Relaxed structures: P-3m1 La2O2S(0001) on Cmce LaOS(110)

6 cells of La2O2S(0001) on 2 of LaOS(110), with [1-100] along [1-10]; the film is strained by +3.3% and −2.3% in the plane and −0.3% along its normal. The learned potential PET-MAD placed the film on the substrate, for up to three pairs of terminations. DFT then relaxed up to 6 Å on each side of the interface, with the rest of the substrate held and the rest of the film rigid, and the same atoms of each slab alone.

The interface (64 La, 64 O and 46 S atoms), relaxed in r2SCAN+rVV10:
174
Lattice="0 7.23 0 -11.8452 0 0 0 0 51.84" pbc="T T F"
S -8.017 0.259 6.627
S -2.094 0.259 6.627
La -11.835 5.305 6.964
La -5.913 5.305 6.964
O -7.3 3.823 7.621
O -1.377 3.823 7.621
O -10.489 3.751 7.689
O -4.566 3.751 7.689
S -9.521 7.078 8.054
S -3.599 7.078 8.054
La -5.96 2.023 8.391
La -0.038 2.023 8.391
La -8.891 4.139 9.303
La -2.968 4.139 9.303
S -6.635 6.43 9.555
S -0.712 6.43 9.555
O -10.376 2.421 10.249
O -4.453 2.421 10.249
O -7.408 2.459 10.179
O -1.486 2.459 10.179
S -11.066 5.774 10.893
S -5.143 5.774 10.893
La -8.893 0.781 11.077
La -2.97 0.781 11.077
La -5.923 2.924 12.034
La 0 2.924 12.034
S -8.143 5.163 12.23
S -2.221 5.163 12.23
O -10.364 1.231 12.934
O -4.442 1.231 12.934
O -7.403 1.258 12.874
O -1.481 1.258 12.874
S -9.624 4.556 13.579
S -3.702 4.556 13.579
La -5.923 6.795 13.774
La 0 6.795 13.774
La -8.884 1.709 14.738
La -2.961 1.709 14.738
S -6.663 3.948 14.933
S -0.741 3.948 14.933
O -10.364 0.016 15.637
O -7.403 0.043 15.578
O -4.442 0.016 15.637
O -1.481 0.043 15.578
S -11.104 3.342 16.282
S -5.182 3.342 16.282
La -8.884 5.58 16.477
La -2.961 5.58 16.477
La -5.923 0.494 17.441
La 0 0.494 17.441
S -8.143 2.733 17.636
S -2.221 2.733 17.636
O -10.364 6.032 18.34
O -4.442 6.032 18.34
O -7.403 6.058 18.281
O -1.481 6.058 18.281
S -9.624 2.127 18.985
S -3.702 2.127 18.985
La -5.923 4.365 19.18
La 0 4.365 19.18
La -8.872 6.49 20.13
La -2.956 6.496 20.131
S -6.736 1.528 20.311
S -0.761 1.535 20.341
O -7.416 4.84 20.959
O -4.466 4.832 21.047
O -1.472 4.849 21.02
O -10.39 4.798 21.091
S -11.042 0.832 21.55
S -5.216 0.859 21.581
La -8.9 3.159 21.877
La -3.014 3.23 21.991
S -2.252 0.275 22.902
La -11.816 5.253 22.942
La -5.959 5.304 22.873
S -8.262 0.261 23.107
O -7.484 3.723 23.634
O -4.625 3.568 23.677
O -1.384 3.597 23.691
O -10.343 3.482 23.81
La -0.099 1.86 24.13
S -3.769 6.914 24.193
La -5.98 1.909 24.252
S -9.668 6.841 24.531
La -8.723 4.109 25.647
O -7.738 2.092 25.901
O -11.474 5.422 26.103
O -6.713 5.409 26.076
O -0.964 1.459 26.266
O -4.989 1.532 26.429
O -3.103 5.114 26.689
La -3.083 0.258 26.983
La -1.161 3.972 26.986
La -5.061 3.995 27.062
La -11.075 0.12 27.244
La -6.99 0.351 27.186
S -10.942 2.684 28.839
S -3.036 2.656 28.944
S -8.976 6.318 28.901
S -6.954 2.725 29.03
S -5.024 6.329 28.979
S -1.102 6.284 28.999
La -8.959 1.503 30.873
La -5.024 1.496 30.895
La -1.067 1.496 30.894
La -10.927 5.076 30.893
La -6.998 5.086 30.89
La -3.057 5.091 30.913
O -10.94 0.248 31.524
O -6.991 0.248 31.524
O -3.043 0.248 31.524
O -8.966 3.863 31.524
O -5.017 3.863 31.524
O -1.069 3.863 31.524
O -8.965 1.506 33.299
O -5.017 1.506 33.299
O -1.069 1.506 33.299
O -10.94 5.121 33.299
O -6.991 5.121 33.299
O -3.043 5.121 33.299
La -10.94 0.27 33.929
La -6.992 0.27 33.929
La -3.043 0.27 33.929
La -8.966 3.885 33.929
La -5.017 3.885 33.929
La -1.069 3.885 33.929
S -10.94 2.684 35.867
S -6.991 2.684 35.867
S -3.043 2.684 35.867
S -8.966 6.3 35.867
S -5.017 6.3 35.867
S -1.069 6.3 35.867
La -8.966 1.483 37.804
La -5.017 1.483 37.804
La -1.069 1.483 37.804
La -10.94 5.098 37.804
La -6.991 5.098 37.804
La -3.043 5.098 37.804
O -10.94 0.248 38.435
O -6.991 0.248 38.435
O -3.043 0.248 38.435
O -8.966 3.863 38.435
O -5.017 3.863 38.435
O -1.069 3.863 38.435
O -8.965 1.506 40.209
O -5.017 1.506 40.209
O -1.069 1.506 40.209
O -10.94 5.121 40.209
O -6.991 5.121 40.209
O -3.043 5.121 40.209
La -10.941 0.266 40.837
La -6.993 0.266 40.837
La -3.045 0.266 40.837
La -8.967 3.881 40.837
La -5.019 3.881 40.837
La -1.071 3.881 40.837
S -10.945 2.677 42.79
S -6.996 2.677 42.79
S -3.048 2.677 42.79
S -8.97 6.292 42.79
S -5.022 6.292 42.79
S -1.074 6.292 42.79
La -8.97 1.469 44.752
La -5.022 1.469 44.752
La -1.074 1.469 44.752
La -10.945 5.084 44.752
La -6.996 5.084 44.752
La -3.048 5.084 44.752
O -10.945 0.286 45.315
O -6.996 0.286 45.315
O -3.048 0.286 45.315
O -8.971 3.902 45.315
O -5.022 3.902 45.315
O -1.074 3.902 45.315

The strained slab of P-3m1 La2O2S(0001) alone (36 La, 36 O and 18 S atoms), relaxed in r2SCAN+rVV10:
90
Lattice="0 7.23 0 -11.8452 0 0 0 0 32" pbc="T T F"
O -8.984 1.518 6.578
O -5.036 1.518 6.577
O -1.087 1.518 6.577
O -10.959 5.133 6.578
O -7.01 5.134 6.577
O -3.062 5.133 6.577
La -10.958 0.328 7.142
La -7.01 0.328 7.142
La -3.062 0.328 7.142
La -8.984 3.943 7.142
La -5.036 3.943 7.142
La -1.087 3.943 7.142
S -10.957 2.731 9.084
S -7.009 2.731 9.084
S -3.061 2.731 9.084
S -8.983 6.346 9.084
S -5.035 6.346 9.084
S -1.086 6.346 9.084
La -8.982 1.523 11.023
La -5.034 1.523 11.023
La -1.085 1.523 11.023
La -10.956 5.138 11.023
La -7.008 5.138 11.023
La -3.06 5.138 11.023
O -10.956 0.286 11.658
O -7.008 0.286 11.658
O -3.059 0.286 11.658
O -8.982 3.901 11.658
O -5.033 3.901 11.658
O -1.085 3.901 11.658
O -8.982 1.544 13.432
O -5.033 1.544 13.432
O -1.085 1.544 13.432
O -10.956 5.159 13.432
O -7.007 5.159 13.432
O -3.059 5.159 13.432
La -10.956 0.308 14.063
La -7.008 0.308 14.063
La -3.059 0.308 14.063
La -8.982 3.923 14.063
La -5.033 3.923 14.063
La -1.085 3.923 14.063
S -10.956 2.723 16
S -7.008 2.723 16
S -3.059 2.723 16
S -8.982 6.338 16
S -5.033 6.338 16
S -1.085 6.338 16
La -8.982 1.522 17.938
La -5.033 1.522 17.938
La -1.085 1.522 17.938
La -10.956 5.137 17.938
La -7.008 5.137 17.938
La -3.059 5.137 17.938
O -10.956 0.286 18.568
O -7.008 0.286 18.568
O -3.059 0.286 18.568
O -8.982 3.901 18.568
O -5.033 3.901 18.568
O -1.085 3.901 18.568
O -8.982 1.544 20.343
O -5.033 1.544 20.343
O -1.085 1.544 20.343
O -10.956 5.159 20.343
O -7.007 5.159 20.343
O -3.059 5.159 20.343
La -10.958 0.304 20.971
La -7.009 0.304 20.971
La -3.061 0.304 20.971
La -8.983 3.919 20.971
La -5.035 3.919 20.971
La -1.087 3.919 20.971
S -10.961 2.715 22.924
S -7.012 2.715 22.924
S -3.064 2.715 22.924
S -8.987 6.33 22.924
S -5.038 6.33 22.924
S -1.09 6.33 22.924
La -8.987 1.507 24.886
La -5.038 1.507 24.886
La -1.09 1.507 24.886
La -10.961 5.122 24.886
La -7.012 5.122 24.886
La -3.064 5.122 24.886
O -10.961 0.325 25.449
O -7.013 0.325 25.449
O -3.064 0.325 25.449
O -8.987 3.94 25.449
O -5.038 3.94 25.449
O -1.09 3.94 25.449
